Relaxed point defects in Ca2Ta2O7 (Fd-3m)

Each is one defect in a periodic cell, named by the atoms that it adds and removes. Nearby atoms may have rearranged, and its site needn't be the most stable one. Unless it was free, the lattice is the bulk crystal's, which may come from another functional.

Ca in place of one O atom (Ca17O55Ta16, charge -4), loosely relaxed in r2SCAN:
88
Lattice="0 10.4317 0 -10.4317 0 0 0 0 10.4317" pbc="T T T"
Ta -2.789 2.627 0.041
Ca -2.76 7.97 0.012
Ta -5.054 0.517 0.07
Ta -7.709 7.983 0.08
Ta -10.374 5.327 0.191
O -1.258 3.988 0.711
O -6.49 9.304 0.852
O -9.052 4.178 1.148
O -1.654 1.391 1.233
O -1.056 6.676 1.172
O -3.79 9.798 1.222
O -9.094 1.25 1.286
O -4.01 6.589 1.306
O -3.729 3.698 1.401
O -7.092 6.562 1.355
O -9.088 8.54 1.399
O -6.551 3.911 1.763
O -1.209 9.147 1.936
Ta -5.127 2.561 2.118
Ta -2.402 0.103 2.459
Ca -0.005 2.655 2.482
Ta -8.043 5.229 2.464
Ta -10.359 7.547 2.523
Ca -2.614 5.294 2.602
Ca -8.232 10.295 2.717
Ca -5.404 7.354 2.756
Ca -5.308 10.183 2.836
O -3.807 1.365 3.227
O -9.097 6.486 3.636
O -6.507 1.762 3.717
O -8.579 3.812 3.797
O -3.367 9.171 3.844
O -1.272 0.743 3.93
O -4.483 3.914 3.939
O -1.279 3.936 3.855
O -6.606 5.785 3.911
O -1.356 7.063 3.865
O -9.807 9.028 3.963
O -6.61 9.015 4.033
O -9.099 1.183 4.489
O -3.988 6.536 4.475
Ta -7.771 2.535 5.028
Ca -2.713 2.609 5.036
Ta -2.671 7.851 5.1
Ta -5.251 5.108 5.175
Ca -0.007 5.135 5.271
Ta -0.004 10.359 5.265
Ca -7.874 7.699 5.361
Ca -5.332 10.322 5.648
O -6.52 3.787 5.887
O -1.385 9.122 5.907
O -9.112 3.226 6.407
O -7.118 1.232 6.455
O -3.925 1.316 6.462
O -0.68 1.268 6.547
O -5.97 6.487 6.546
O -1.988 6.549 6.484
O -3.979 8.523 6.46
O -3.936 4.515 6.553
O -9.226 6.476 6.62
O -9.157 9.706 6.606
O -1.308 3.942 7.036
O -6.58 9.099 7.187
Ca -2.511 0.05 7.739
Ta -10.427 2.71 7.848
Ca -5.139 2.736 7.768
Ta -2.559 5.263 7.835
Ta -7.807 0.085 7.887
Ca -7.87 5.251 7.901
Ta -5.188 7.846 7.896
Ca -0.005 7.76 7.976
O -9.119 1.361 8.559
O -3.906 6.52 8.571
O -9.708 4.052 9.034
O -6.503 0.813 9.13
O -1.253 2.015 9.126
O -3.348 3.94 9.124
O -6.504 3.961 9.054
O -1.247 5.923 9.078
O -4.52 9.133 9.085
O -1.312 9.168 9.129
O -6.51 7.141 9.214
O -8.507 9.22 9.226
O -3.674 1.24 9.368
O -9.099 6.637 9.774
Ca -0.009 0.124 10.33
Ca -7.759 2.604 10.392
Ca -5.228 5.235 10.406

Ca in place of one O atom (Ca17O55Ta16, charge +3, atomic moments summing to 0.3 μB), relaxed in r2SCAN:
88
Lattice="0 10.4317 0 -10.4317 0 0 0 0 10.4317" pbc="T T T"
Ta -7.75 7.774 0.036
Ta -5.166 10.361 0.032
Ca -10.182 2.355 0.256
O -1.34 3.947 0.626
O -6.451 9.059 0.773
O -1.725 1.356 1.258
O -3.931 3.315 1.305
O -9.181 4.324 1.259
O -7.14 6.406 1.278
O -3.903 6.512 1.309
O -0.702 6.533 1.309
O -3.799 9.745 1.278
O -5.886 1.24 1.361
O -9.065 8.491 1.361
O -6.524 3.814 1.903
O -1.206 9.132 1.905
Ta -2.485 0.052 2.556
Ta -7.878 5.091 2.556
Ca -2.603 5.212 2.582
Ca -5.163 7.787 2.637
Ta -5.172 2.569 2.671
Ta -10.392 7.78 2.672
Ca -7.693 10.305 2.732
Ca -0.002 2.61 3.156
O -3.803 1.328 3.288
O -9.149 6.412 3.291
O -1.211 0.701 3.914
O -8.524 3.817 3.913
O -4.501 3.904 3.922
O -6.559 5.841 3.87
O -1.298 7.112 3.922
O -3.242 9.167 3.869
O -6.456 1.829 3.973
O -1.355 3.962 4
O -9.65 9.062 3.974
O -6.463 9.07 3.962
O -9.066 1.242 4.547
O -3.942 6.55 4.479
Ca -2.707 2.652 5.238
Ta -5.255 5.252 5.168
Ca -0.047 5.311 5.242
Ca -7.788 7.771 5.246
Ta -2.644 7.865 5.169
Ta -7.752 2.569 5.262
Ta -10.391 10.362 5.261
Ca -5.174 10.394 5.259
O -6.501 3.904 5.926
O -1.297 9.109 5.924
O -3.903 1.29 6.522
O -0.699 1.288 6.512
O -9.115 3.311 6.507
O -3.931 4.513 6.489
O -9.116 6.51 6.521
O -5.943 6.547 6.485
O -1.914 6.541 6.49
O -3.942 8.552 6.484
O -7.138 1.324 6.626
O -9.149 9.744 6.629
O -1.332 3.943 7.082
O -6.556 9.166 7.193
Ca -5.182 2.65 7.727
Ta -0.056 2.667 7.696
Ca -0.041 7.79 7.724
Ca -2.602 0.019 7.823
Ca -7.838 5.213 7.822
Ta -2.676 5.281 7.753
Ta -5.257 7.865 7.781
Ta -7.876 0.05 7.945
O -3.932 6.542 8.519
O -9.171 1.348 8.72
O -1.334 1.976 9.096
O -9.794 3.936 9.101
O -3.355 3.941 9.089
O -6.427 3.96 9.073
O -1.332 5.951 9.089
O -6.502 7.107 9.13
O -1.351 9.031 9.072
O -4.498 9.107 9.132
O -6.515 0.699 9.217
O -8.519 9.125 9.219
O -3.922 1.292 9.722
O -9.118 6.533 9.721
Ca -7.281 2.607 10.42
Ta -2.735 2.667 10.37
Ca -5.185 5.307 10.385
Ta -0.055 5.344 10.37
Ca -2.704 7.793 10.379
Ca 0.001 9.884 10.421

Ca in place of one O atom (Ca17O55Ta16, charge -1, atomic moments summing to 0.7 μB), loosely relaxed in r2SCAN:
88
Lattice="0 10.4317 0 -10.4317 0 0 0 0 10.4317" pbc="T T T"
Ta -5.07 0.456 0.05
Ta -7.728 7.949 0.127
O -1.267 3.926 0.599
O -6.472 9.282 0.843
O -1.749 1.37 1.237
O -3.795 9.847 1.226
O -9.132 1.324 1.283
O -9.137 4.478 1.256
O -0.726 6.504 1.314
O -3.937 6.609 1.294
O -3.733 3.711 1.352
O -7.102 6.524 1.379
O -9.078 8.511 1.443
O -6.53 3.858 1.793
O -1.24 9.122 1.884
Ta -5.07 2.556 2.151
Ta -2.403 0.091 2.516
Ca -0.039 2.728 2.451
Ta -7.833 5.105 2.562
Ca -2.564 5.304 2.577
Ta -0.005 7.725 2.648
Ca -5.361 7.379 2.724
Ca -8.237 10.348 2.69
Ca -5.359 10.189 2.849
O -3.795 1.381 3.193
O -9.179 6.399 3.325
O -6.472 1.762 3.756
O -8.513 3.781 3.834
O -3.382 9.2 3.838
O -1.24 0.723 3.917
O -4.537 3.906 3.896
O -1.307 3.929 3.862
O -6.6 5.829 3.948
O -1.388 7.135 3.899
O -9.784 9.038 4
O -6.617 9.003 4.034
O -9.079 1.163 4.527
O -3.998 6.541 4.485
Ca -2.728 2.612 5.039
Ta -7.728 2.479 5.089
Ca -10.422 5.107 5.239
Ta -5.22 5.105 5.199
Ta -2.727 7.886 5.152
Ta -0.005 10.39 5.313
Ca -7.842 7.69 5.351
Ca -5.361 10.313 5.659
O -6.517 3.812 5.911
O -1.388 9.139 5.903
O -3.938 1.311 6.43
O -9.114 3.201 6.418
O -7.102 1.228 6.513
O -0.726 1.292 6.535
O -3.907 4.475 6.518
O -2.025 6.56 6.479
O -3.999 8.553 6.496
O -9.212 6.464 6.574
O -5.938 6.478 6.56
O -9.178 9.714 6.64
O -1.27 3.982 7.071
O -6.6 9.09 7.21
Ca -2.565 0.029 7.735
Ca -5.16 2.688 7.766
Ta -0.01 2.664 7.797
Ca -7.807 5.214 7.823
Ta -2.601 5.253 7.785
Ta -7.832 0.046 7.934
Ca -10.424 7.799 7.93
Ta -5.22 7.84 7.933
O -9.137 1.352 8.56
O -3.907 6.52 8.563
O -9.649 4.01 9.029
O -1.266 2.008 9.113
O -6.485 3.947 9.092
O -3.365 3.942 9.097
O -1.27 5.966 9.056
O -4.538 9.143 9.132
O -1.306 9.177 9.109
O -6.529 0.816 9.18
O -6.516 7.126 9.227
O -3.732 1.255 9.327
O -8.512 9.205 9.258
O -9.113 6.621 9.838
Ca -0.038 0.155 10.31
Ta -2.784 2.617 10.421
Ca -7.835 2.664 10.376
Ta -0.01 5.242 10.375
Ca -5.16 5.272 10.35
Ca -2.728 8 10.426

Ca in place of one O atom (Ca17O55Ta16, charge -3, atomic moments summing to 0.8 μB), loosely relaxed in r2SCAN:
88
Lattice="0 10.4317 0 -10.4317 0 0 0 0 10.4317" pbc="T T T"
Ta -2.806 2.568 0.04
Ca -2.72 7.976 0.012
Ta -5.058 0.502 0.11
Ta -7.734 7.965 0.124
O -1.254 3.941 0.601
O -6.511 9.309 0.866
O -1.58 1.401 1.206
O -9.12 4.48 1.231
O -3.845 9.702 1.243
O -9.071 1.328 1.278
O -0.754 6.523 1.293
O -3.933 6.563 1.299
O -3.667 3.679 1.425
O -7.094 6.555 1.376
O -9.113 8.55 1.411
O -6.507 3.872 1.795
O -1.277 9.153 1.913
Ta -5.058 2.497 2.105
Ta -2.522 0.223 2.384
Ca -10.421 2.718 2.458
Ta -7.825 5.122 2.55
Ca -2.547 5.289 2.596
Ta -0.055 7.782 2.62
Ca -5.334 7.381 2.72
Ca -8.224 10.34 2.698
Ca -5.367 10.171 2.867
O -3.845 1.364 3.336
O -9.19 6.422 3.276
O -6.511 1.739 3.729
O -8.517 3.806 3.834
O -1.278 0.692 3.887
O -4.524 3.91 3.928
O -1.291 3.906 3.868
O -1.387 7.12 3.907
O -3.422 9.182 3.855
O -6.595 5.849 3.952
O -9.758 9.025 4.014
O -6.636 8.996 4.04
O -9.114 1.195 4.487
O -3.998 6.535 4.49
Ta -7.734 2.481 5.073
Ca -2.72 2.593 5.063
Ta -2.734 7.909 5.13
Ca -10.427 5.118 5.222
Ta -5.222 5.1 5.199
Ca -7.864 7.704 5.338
Ta -0.054 10.418 5.256
Ca -5.335 10.317 5.657
O -6.531 3.812 5.903
O -1.387 9.132 5.919
O -9.119 3.197 6.401
O -7.096 1.229 6.482
O -3.934 1.305 6.476
O -0.754 1.313 6.516
O -3.926 4.458 6.543
O -2.048 6.553 6.487
O -3.998 8.549 6.503
O -9.226 6.471 6.567
O -5.956 6.473 6.565
O -9.19 9.762 6.616
O -1.271 3.986 7.056
O -6.595 9.086 7.19
Ca -2.547 0.011 7.751
Ca -5.139 2.674 7.822
Ta -0.017 2.661 7.799
Ca -7.813 5.224 7.812
Ta -2.609 5.244 7.794
Ta -7.824 0.057 7.917
Ta -5.222 7.84 7.939
Ca 0 7.815 7.917
O -9.119 1.376 8.558
O -3.926 6.495 8.579
O -9.663 4.041 8.998
O -1.253 2.006 9.099
O -3.347 3.921 9.118
O -6.498 3.975 9.062
O -1.272 5.981 9.052
O -4.524 9.113 9.127
O -1.29 9.171 9.132
O -6.507 0.814 9.167
O -6.53 7.135 9.226
O -8.516 9.205 9.232
O -3.666 1.182 9.362
O -9.119 6.638 9.842
Ca -10.421 0.148 10.321
Ca -7.764 2.652 10.388
Ca -5.141 5.217 10.364
Ta -0.017 5.24 10.378

Ca in place of one Ta atom (Ca17O56Ta15, charge -3), loosely relaxed in r2SCAN:
88
Lattice="0 10.4317 0 -10.4317 0 0 0 0 10.4317" pbc="T T T"
Ta -5.217 0 0
Ca 0 0.001 0
Ca -7.809 2.624 0.023
Ta -2.609 2.608 -0.001
Ta 0 5.216 -0.001
Ta -7.823 7.822 -0.001
O -1.292 3.898 0.72
O -6.535 9.14 0.719
O -3.944 3.29 1.237
O -7.142 6.487 1.236
O -9.127 1.302 1.302
O -5.915 1.295 1.298
O -1.885 1.309 1.307
O -9.137 4.518 1.296
O -3.915 6.514 1.272
O -0.722 6.537 1.288
O -9.123 8.548 1.306
O -3.895 9.71 1.287
O -6.521 3.911 1.915
O -1.308 9.124 1.881
Ca -7.808 0.025 2.623
Ta -2.607 0.001 2.605
Ca -10.405 2.621 2.621
Ta -5.182 2.647 2.646
Ta -7.786 5.249 2.644
Ca -2.644 5.215 2.646
Ta -10.431 7.825 2.606
Ca -5.216 7.785 2.642
O -3.945 1.235 3.286
O -9.195 6.488 3.286
O -4.279 3.797 3.796
O -6.635 6.153 3.794
O -1.29 0.721 3.896
O -6.514 1.921 3.919
O -8.513 3.918 3.918
O -1.271 3.914 3.915
O -1.235 7.142 3.942
O -9.711 9.142 3.895
O -6.515 9.158 3.915
O -3.29 9.196 3.942
O -3.796 6.636 4.276
O -9.135 1.298 4.516
Ca -5.217 0 5.216
Ta 0.001 0.001 5.215
Ca -2.645 2.645 5.215
Ca -5.214 5.218 5.217
Ca -0.001 5.216 5.216
Ca -7.79 7.787 5.214
Ta -2.643 7.787 5.178
Ta -7.787 2.645 5.252
O -1.296 9.135 5.915
O -6.637 3.801 6.151
O -7.143 1.24 6.491
O -3.915 1.271 6.514
O -0.722 1.29 6.535
O -9.196 3.289 6.489
O -9.16 6.516 6.514
O -1.922 6.513 6.512
O -3.918 8.51 6.512
O -9.141 9.712 6.534
O -3.795 4.274 6.636
O -6.158 6.64 6.633
O -1.234 3.945 7.143
O -6.485 9.201 7.143
Ta -7.825 0 7.824
Ca -5.217 2.642 7.784
Ta -0.001 2.607 7.825
Ca -7.788 5.216 7.787
Ta -2.646 5.182 7.785
Ta -5.25 7.788 7.786
Ca -0.026 7.808 7.807
Ca -2.623 10.406 7.81
O -9.125 1.308 8.55
O -3.914 6.518 8.511
O -6.538 0.722 9.144
O -1.31 1.885 9.123
O -9.712 3.895 9.143
O -1.297 5.914 9.134
O -8.547 9.123 9.123
O -4.519 9.135 9.134
O -1.301 9.129 9.128
O -6.514 3.916 9.156
O -3.292 3.945 9.196
O -6.489 7.14 9.194
O -3.899 1.292 9.711
O -9.141 6.535 9.71
Ca -5.216 5.216 10.43
Ca -2.622 7.811 10.407

Ta in place of one O atom (Ca16O55Ta17, charge +1), loosely relaxed in r2SCAN:
88
Lattice="0 10.4317 0 -10.4317 0 0 0 0 10.4317" pbc="T T T"
Ta -7.756 7.889 0.09
O -1.294 3.94 0.687
O -6.444 9.16 0.824
O -3.918 3.376 1.242
O -3.82 9.719 1.186
O -9.195 1.343 1.267
O -1.895 1.331 1.278
O -9.163 4.509 1.293
O -7.1 6.505 1.34
O -3.899 6.478 1.278
O -0.719 6.511 1.306
O -9.092 8.514 1.382
O -6.611 3.852 1.795
O -1.232 9.129 1.887
Ta -5.255 0.112 2.481
Ta -5.194 2.779 2.531
Ta -2.556 0.004 2.601
Ca -0.043 2.659 2.573
Ta -7.88 5.184 2.606
Ca -2.551 5.221 2.576
Ca -5.264 7.483 2.63
Ta -0.047 7.796 2.625
Ca -8.248 10.396 2.644
O -3.829 1.408 3.321
O -9.151 6.471 3.331
O -6.386 9.341 3.699
O -1.237 0.72 3.912
O -6.451 1.786 3.878
O -8.503 3.834 3.88
O -1.307 3.923 3.91
O -6.545 5.895 3.911
O -1.342 7.1 3.913
O -3.305 9.132 3.899
O -4.471 3.914 3.977
O -9.71 9.05 3.99
O -9.096 1.226 4.523
O -3.965 6.532 4.504
Ta -7.762 2.519 5.153
Ca -2.631 2.62 5.191
Ta -5.236 5.185 5.246
Ca -0.019 5.21 5.215
Ca -7.886 7.792 5.244
Ta -2.664 7.823 5.214
Ta -0.051 10.414 5.243
Ca -5.26 10.412 5.555
O -6.52 3.867 5.905
O -1.344 9.125 5.938
O -7.103 1.265 6.531
O -0.72 1.3 6.53
O -9.1 3.266 6.474
O -3.926 4.517 6.544
O -9.138 6.535 6.507
O -5.974 6.509 6.527
O -1.913 6.53 6.507
O -3.968 8.531 6.5
O -3.899 1.331 6.561
O -9.154 9.708 6.569
O -1.29 3.935 7.078
O -6.548 9.127 7.14
Ca -2.551 0.03 7.815
Ta -10.406 2.65 7.762
Ca -5.198 2.682 7.83
Ca -7.825 5.229 7.808
Ta -2.601 5.225 7.814
Ta -5.237 7.791 7.849
Ca -0.023 7.825 7.829
Ta -7.881 0.001 7.854
O -9.163 1.314 8.53
O -3.927 6.496 8.519
O -1.294 1.921 9.102
O -6.543 3.936 9.105
O -3.298 3.93 9.111
O -9.721 3.952 9.087
O -1.289 5.961 9.102
O -4.47 9.063 9.118
O -1.307 9.132 9.118
O -6.61 0.814 9.185
O -6.518 7.134 9.171
O -8.498 9.16 9.206
O -3.916 1.369 9.658
O -9.097 6.568 9.773
Ta -5.189 0.078 10.251
Ca -0.041 0.035 10.382
Ta -2.539 2.637 10.406
Ca -7.927 2.667 10.37
Ca -5.197 5.209 10.358
Ta -10.403 5.281 10.388
Ca -2.632 7.845 10.415

Ta in place of one O atom (Ca16O55Ta17, charge +3, atomic moments summing to 1.6 μB), loosely relaxed in r2SCAN:
88
Lattice="0 10.4317 0 -10.4317 0 0 0 0 10.4317" pbc="T T T"
Ta -7.757 7.906 0.106
O -1.279 3.948 0.695
O -6.453 9.231 0.868
O -9.223 1.367 1.248
O -1.918 1.334 1.292
O -3.907 3.342 1.257
O -9.144 4.532 1.289
O -3.884 6.455 1.271
O -0.717 6.523 1.3
O -3.926 9.755 1.319
O -7.087 6.526 1.35
O -9.105 8.523 1.385
O -6.583 3.854 1.787
O -1.253 9.136 1.87
Ta -5.422 0.036 2.517
Ta -5.195 2.802 2.533
Ta -2.446 0.016 2.592
Ca -0.021 2.709 2.572
Ta -7.867 5.193 2.606
Ca -2.535 5.218 2.588
Ca -5.219 7.429 2.637
Ta -0.031 7.756 2.638
Ca -8.361 10.419 2.65
O -3.961 1.238 3.29
O -9.136 6.485 3.341
O -6.452 9.311 3.717
O -6.492 1.745 3.796
O -1.278 0.741 3.923
O -8.488 3.836 3.862
O -1.305 3.923 3.924
O -6.52 5.867 3.902
O -1.347 7.105 3.904
O -3.314 9.132 3.862
O -4.46 3.868 3.965
O -9.783 9.076 3.974
O -9.132 1.236 4.522
O -3.956 6.507 4.501
Ta -7.784 2.515 5.149
Ca -2.599 2.626 5.234
Ca -0.028 5.214 5.236
Ca -7.873 7.787 5.243
Ta -2.68 7.841 5.19
Ta -5.225 5.172 5.26
Ta -0.04 10.402 5.292
Ca -5.228 10.415 5.581
O -6.502 3.838 5.872
O -1.366 9.138 5.93
O -7.098 1.251 6.502
O -0.724 1.306 6.534
O -9.092 3.259 6.459
O -3.921 4.515 6.544
O -9.127 6.541 6.501
O -5.972 6.499 6.527
O -1.921 6.541 6.495
O -3.975 8.527 6.497
O -3.889 1.332 6.577
O -9.155 9.7 6.571
O -1.283 3.937 7.08
O -6.53 9.133 7.158
Ta -7.866 0.001 7.845
Ca -2.533 0.026 7.82
Ta -10.397 2.655 7.767
Ca -5.193 2.702 7.818
Ca -7.838 5.231 7.817
Ta -2.575 5.248 7.796
Ta -5.237 7.771 7.843
Ca -0.02 7.806 7.835
O -9.137 1.324 8.512
O -3.919 6.504 8.515
O -1.271 1.925 9.112
O -6.542 3.941 9.096
O -3.289 3.94 9.113
O -9.71 3.963 9.083
O -1.279 5.964 9.1
O -4.458 9.076 9.138
O -1.302 9.12 9.119
O -6.573 0.821 9.174
O -6.504 7.168 9.19
O -8.474 9.184 9.215
O -3.886 1.359 9.67
O -9.087 6.592 9.787
Ta -5.16 0.084 10.201
Ca -0.015 0.032 10.341
Ca -5.198 5.218 10.34
Ca -7.936 2.68 10.353
Ta -2.519 2.678 10.383
Ta -10.386 5.291 10.382
Ca -2.606 7.808 10.405

Ta in place of one O atom (Ca16O55Ta17, charge +5), loosely relaxed in r2SCAN:
88
Lattice="0 10.4317 0 -10.4317 0 0 0 0 10.4317" pbc="T T T"
Ta -7.892 7.787 0.061
O -1.302 3.954 0.683
O -1.822 1.362 1.244
O -3.902 3.337 1.235
O -9.135 4.533 1.243
O -6.385 9.531 1.162
O -9.158 1.359 1.25
O -3.874 6.454 1.258
O -0.696 6.529 1.283
O -3.868 9.826 1.317
O -7.098 6.539 1.373
O -9.083 8.508 1.42
O -6.558 3.825 1.764
O -1.228 9.129 1.873
Ta -2.334 0.09 2.522
Ta -5.175 2.777 2.527
Ca -10.409 2.7 2.557
Ta -7.869 5.159 2.591
Ca -2.521 5.208 2.559
Ca -5.252 7.31 2.643
Ca -8.285 10.396 2.64
Ta -0.012 7.741 2.657
Ta -5.279 10.324 2.727
O -3.863 1.298 3.223
O -9.189 6.397 3.342
O -6.385 1.466 3.539
O -8.415 3.727 3.793
O -6.364 9.211 3.839
O -3.57 9.263 3.784
O -1.224 0.734 3.911
O -4.484 3.875 3.922
O -1.289 3.918 3.898
O -6.561 5.822 3.921
O -1.428 7.175 3.862
O -9.742 9.028 4.007
O -9.081 1.182 4.528
O -4.008 6.532 4.501
Ta -2.756 7.903 5.135
Ta -7.879 2.534 5.238
Ca -2.589 2.616 5.206
Ca -0.097 5.255 5.227
Ta -5.24 5.175 5.274
Ca -7.861 7.77 5.271
Ta -0.009 10.378 5.295
Ca -5.249 10.394 5.737
O -6.468 3.768 5.823
O -1.425 9.173 5.863
O -9.098 3.281 6.444
O -2.003 6.599 6.437
O -7.095 1.233 6.502
O -0.697 1.317 6.509
O -3.917 4.516 6.523
O -9.164 6.54 6.495
O -4.005 8.537 6.51
O -3.87 1.349 6.591
O -5.992 6.471 6.569
O -9.185 9.694 6.639
O -1.271 3.974 7.056
O -6.558 9.116 7.219
Ca -2.517 0.044 7.831
Ta -0.031 2.641 7.795
Ca -5.186 2.72 7.815
Ca -7.888 5.217 7.799
Ta -2.575 5.284 7.753
Ca -0.095 7.807 7.784
Ta -7.868 0.015 7.88
Ta -5.24 7.763 7.865
O -9.135 1.36 8.506
O -3.915 6.516 8.522
O -1.3 1.925 9.08
O -9.724 3.978 9.056
O -6.546 3.973 9.065
O -3.278 3.956 9.08
O -1.272 5.979 9.062
O -1.285 9.139 9.122
O -6.557 0.841 9.215
O -4.485 9.119 9.167
O -6.463 7.22 9.278
O -8.414 9.242 9.312
O -3.903 1.368 9.703
O -9.105 6.589 9.743
Ca -10.408 0.052 10.338
Ta -5.179 0.076 10.265
Ca -7.94 2.715 10.323
Ta -2.592 2.687 10.345
Ca -5.187 5.225 10.317
Ta -0.037 5.233 10.395
Ca -2.587 7.831 10.42

Ta in place of one O atom (Ca16O55Ta17, charge +7), loosely relaxed in r2SCAN:
88
Lattice="0 10.4317 0 -10.4317 0 0 0 0 10.4317" pbc="T T T"
Ta -7.969 7.734 0.019
O -1.341 3.949 0.718
O -9.204 1.388 1.221
O -1.856 1.357 1.247
O -3.965 3.281 1.242
O -3.846 6.426 1.247
O -6.355 9.836 1.199
O -9.134 4.533 1.257
O -0.668 6.536 1.275
O -3.925 9.894 1.305
O -7.138 6.564 1.382
O -9.076 8.536 1.394
O -1.245 9.128 1.841
O -6.512 3.878 1.871
Ta -2.313 0.072 2.532
Ca -8.32 0.024 2.582
Ca -10.423 2.705 2.58
Ta -7.887 5.166 2.613
Ca -2.467 5.255 2.6
Ca -5.233 7.225 2.631
Ta -5.086 2.922 2.683
Ta -10.424 7.757 2.651
Ta -5.285 10.227 2.814
O -3.923 1.304 3.136
O -6.352 1.412 3.223
O -9.189 6.433 3.362
O -8.474 3.765 3.836
O -1.431 7.197 3.841
O -3.563 9.283 3.761
O -1.246 0.762 3.909
O -1.278 3.925 3.919
O -4.329 4.027 3.918
O -6.279 9.139 3.9
O -6.573 5.831 3.955
O -9.743 9.066 3.97
O -9.077 1.211 4.5
O -4.034 6.557 4.528
Ca -0.079 5.253 5.233
Ta -2.725 7.877 5.161
Ta -7.965 2.584 5.3
Ca -2.521 2.644 5.279
Ta -5.26 5.222 5.318
Ca -7.907 7.76 5.279
Ta -10.424 10.386 5.279
O -6.381 3.658 5.644
O -1.43 9.195 5.842
Ca -5.233 10.408 5.817
O -1.999 6.594 6.444
O -7.139 1.222 6.473
O -0.67 1.329 6.501
O -9.099 3.363 6.524
O -3.936 4.522 6.54
O -9.167 6.53 6.504
O -4.033 8.51 6.482
O -3.846 1.361 6.617
O -6.066 6.408 6.634
O -9.188 9.674 6.602
O -1.286 3.954 7.079
O -6.573 9.082 7.207
Ca -2.466 0.004 7.782
Ta -0.063 2.616 7.84
Ca -5.183 2.726 7.822
Ca -7.978 5.187 7.843
Ta -2.583 5.267 7.771
Ta -5.257 7.725 7.819
Ca -0.079 7.803 7.783
Ta -7.887 10.424 7.871
O -9.135 1.347 8.504
O -3.935 6.499 8.517
O -4.326 9.126 9.01
O -1.345 1.889 9.089
O -9.751 3.93 9.106
O -3.292 3.941 9.097
O -6.56 3.976 9.066
O -1.286 5.959 9.083
O -1.276 9.119 9.112
O -6.512 0.734 9.16
O -8.476 9.2 9.271
O -6.374 7.406 9.387
O -9.097 6.51 9.668
O -3.972 1.37 9.768
Ta -5.086 10.358 10.12
Ca -10.422 0.028 10.333
Ca -7.954 2.712 10.326
Ca -5.18 5.217 10.316
Ta -2.594 2.677 10.364
Ta -0.061 5.197 10.42
Ca -2.52 7.76 10.393

Ta in place of one O atom (Ca16O55Ta17, charge -1), loosely relaxed in r2SCAN:
88
Lattice="0 10.4317 0 -10.4317 0 0 0 0 10.4317" pbc="T T T"
Ta -2.533 2.609 0
Ca -2.645 7.827 0.004
Ta -7.763 7.964 0.092
O -1.234 3.906 0.673
O -6.59 9.285 0.894
O -9.168 1.329 1.277
O -1.81 1.316 1.29
O -3.816 3.498 1.251
O -9.106 4.505 1.266
O -3.885 6.444 1.29
O -0.733 6.49 1.304
O -7.085 6.564 1.342
O -9.179 8.552 1.337
O -3.994 9.413 1.265
O -6.523 3.897 1.855
O -1.363 9.108 1.899
Ta -5.392 0.162 2.444
Ta -5.085 2.684 2.446
Ta -2.794 0.086 2.519
Ca -0.03 2.635 2.577
Ta -7.842 5.225 2.585
Ca -2.556 5.209 2.591
Ca -5.201 7.561 2.633
Ta -0.124 7.84 2.592
Ca -8.261 10.359 2.68
O -9.153 6.5 3.278
O -3.995 1.339 3.627
O -6.591 1.715 3.753
O -6.431 9.233 3.805
O -1.365 0.707 3.931
O -8.506 3.876 3.87
O -1.3 3.9 3.915
O -6.547 5.93 3.935
O -1.335 7.07 3.925
O -3.286 9.121 3.915
O -4.475 3.919 3.952
O -9.767 9.072 3.967
O -9.18 1.27 4.486
O -3.952 6.522 4.508
Ta -7.765 2.515 5.075
Ta -0.124 0.015 5.198
Ca -2.645 2.603 5.211
Ta -5.226 5.166 5.219
Ca -0.004 5.226 5.192
Ca -7.836 7.821 5.219
Ta -2.666 7.839 5.198
Ca -5.202 10.406 5.476
O -6.516 3.838 5.861
O -1.337 9.114 5.969
O -9.096 3.245 6.448
O -7.086 1.265 6.474
O -0.732 1.303 6.549
O -3.922 4.499 6.547
O -9.118 6.532 6.506
O -1.909 6.525 6.514
O -3.953 8.53 6.514
O -9.154 9.76 6.539
O -3.885 1.316 6.594
O -5.94 6.476 6.562
O -1.274 3.936 7.089
O -6.547 9.104 7.108
Ta -7.843 0.021 7.812
Ca -2.557 0.017 7.831
Ta -10.38 2.653 7.764
Ca -5.186 2.651 7.822
Ca -7.808 5.226 7.807
Ta -2.595 5.227 7.811
Ca -0.003 7.845 7.811
Ta -5.227 7.819 7.87
O -9.106 1.341 8.533
O -3.921 6.492 8.538
O -6.522 0.751 9.14
O -1.233 1.935 9.133
O -6.518 3.926 9.112
O -3.262 3.921 9.119
O -9.682 3.981 9.057
O -1.274 5.95 9.103
O -4.473 9.087 9.116
O -1.299 9.123 9.138
O -6.514 7.179 9.202
O -8.506 9.169 9.163
O -3.816 1.359 9.542
O -9.096 6.591 9.795
Ta -5.083 0.161 10.35
Ca -0.031 0.029 10.405
Ca -7.847 2.624 10.415
Ca -5.188 5.218 10.388
Ta -10.379 5.275 10.385
